Relaxed structures: In0.5Al0.5As/In0.4375Ga0.5625Sb on InAs(001)

Each layer is strained to the substrate's lattice, and an alloy is one quasirandom cell.

A superlattice of the two layers (Al12As24Ga14In22Sb24), relaxed in r2SCAN:
96
Lattice="8.6069 0 0 0 8.6069 0 0 0 36.3787" pbc="T T T"
Al 4.33 4.338 0.632
Al 8.574 4.342 0.603
In 8.571 8.57 0.627
Al 4.332 8.57 0.671
As 2.144 4.309 1.868
As 2.251 0.001 2
As 6.457 4.422 1.976
As 6.348 8.497 2.108
In 2.188 2.194 3.467
In 6.422 2.192 3.466
In 2.186 6.419 3.468
Al 6.425 6.421 3.465
As 8.497 6.453 4.814
As 0 2.151 4.928
As 4.419 6.337 4.929
As 4.306 2.261 5.044
Al 4.337 4.336 6.396
In 8.565 4.339 6.39
In 4.34 8.569 6.399
In 8.564 8.569 6.391
As 2.254 4.419 7.746
As 6.342 4.306 7.867
As 2.145 8.501 7.865
As 6.456 0.003 7.985
In 2.183 2.193 9.21
Al 6.425 2.189 9.225
Al 2.18 6.422 9.197
Al 6.426 6.423 9.213
As 0 6.335 10.461
As 8.499 2.268 10.576
As 4.302 6.452 10.556
As 4.414 2.155 10.671
Al 4.33 4.337 11.916
Al 8.572 4.338 11.938
Al 4.332 8.574 11.913
In 8.569 8.571 11.916
As 2.263 0.004 13.246
As 2.168 4.305 13.172
As 6.43 4.417 13.283
As 6.333 8.5 13.359
In 2.22 2.174 14.742
In 6.398 2.172 14.74
In 2.215 6.439 14.737
Al 6.406 6.441 14.737
As 8.501 6.454 16.044
As 0.004 2.152 16.155
As 4.423 6.445 16.257
As 4.313 2.155 16.37
Ga 4.347 4.334 17.637
In 8.571 4.338 17.616
In 8.572 8.57 17.61
Ga 4.349 8.568 17.665
Sb 2.248 4.395 19.198
Sb 2.23 8.506 19.223
Sb 6.386 0.002 19.34
Sb 6.364 4.301 19.312
In 2.191 2.161 20.847
Ga 2.202 6.434 20.836
Ga 6.417 6.438 20.846
Ga 6.401 2.168 20.858
Sb 0.005 6.384 22.317
Sb 8.503 2.242 22.427
Sb 4.309 6.451 22.434
Sb 4.396 2.145 22.546
Ga 4.328 4.335 24.011
Ga 8.56 4.351 24.004
Ga 4.348 8.564 24.017
In 8.574 8.58 24.031
Sb 2.153 4.309 25.487
Sb 2.265 0.003 25.585
Sb 6.43 4.4 25.602
Sb 6.351 8.508 25.701
In 2.233 2.185 27.289
In 6.394 2.177 27.296
In 2.209 6.43 27.288
Ga 6.381 6.426 27.288
Sb 8.5 6.449 28.811
Sb 0.012 2.154 28.928
Sb 4.398 6.435 29.03
Sb 4.314 2.162 29.15
Ga 4.346 4.336 30.632
In 8.572 4.342 30.611
Ga 4.349 8.565 30.625
In 8.573 8.565 30.601
Sb 2.248 4.399 32.192
Sb 2.24 8.501 32.198
Sb 6.364 4.303 32.305
Sb 6.377 8.606 32.314
In 2.2 2.152 33.83
Ga 6.394 2.159 33.845
Ga 2.211 6.444 33.824
Ga 6.41 6.446 33.837
Sb 0.009 6.378 35.287
Sb 8.508 2.23 35.398
Sb 4.306 6.464 35.429
Sb 4.393 2.139 35.543
